Relaxed crystal structures

Zr2Nb2Pt (I4/mmm), relaxed in r2SCAN:
{"group": "I4/mmm", "cell": {"a": 3.382, "c": 16.636}, "sites": [["Zr", "4e", 0, 0, 0.4018], ["Nb", "4e", 0, 0, 0.2052], ["Pt", "2a", 0, 0, 0]]}
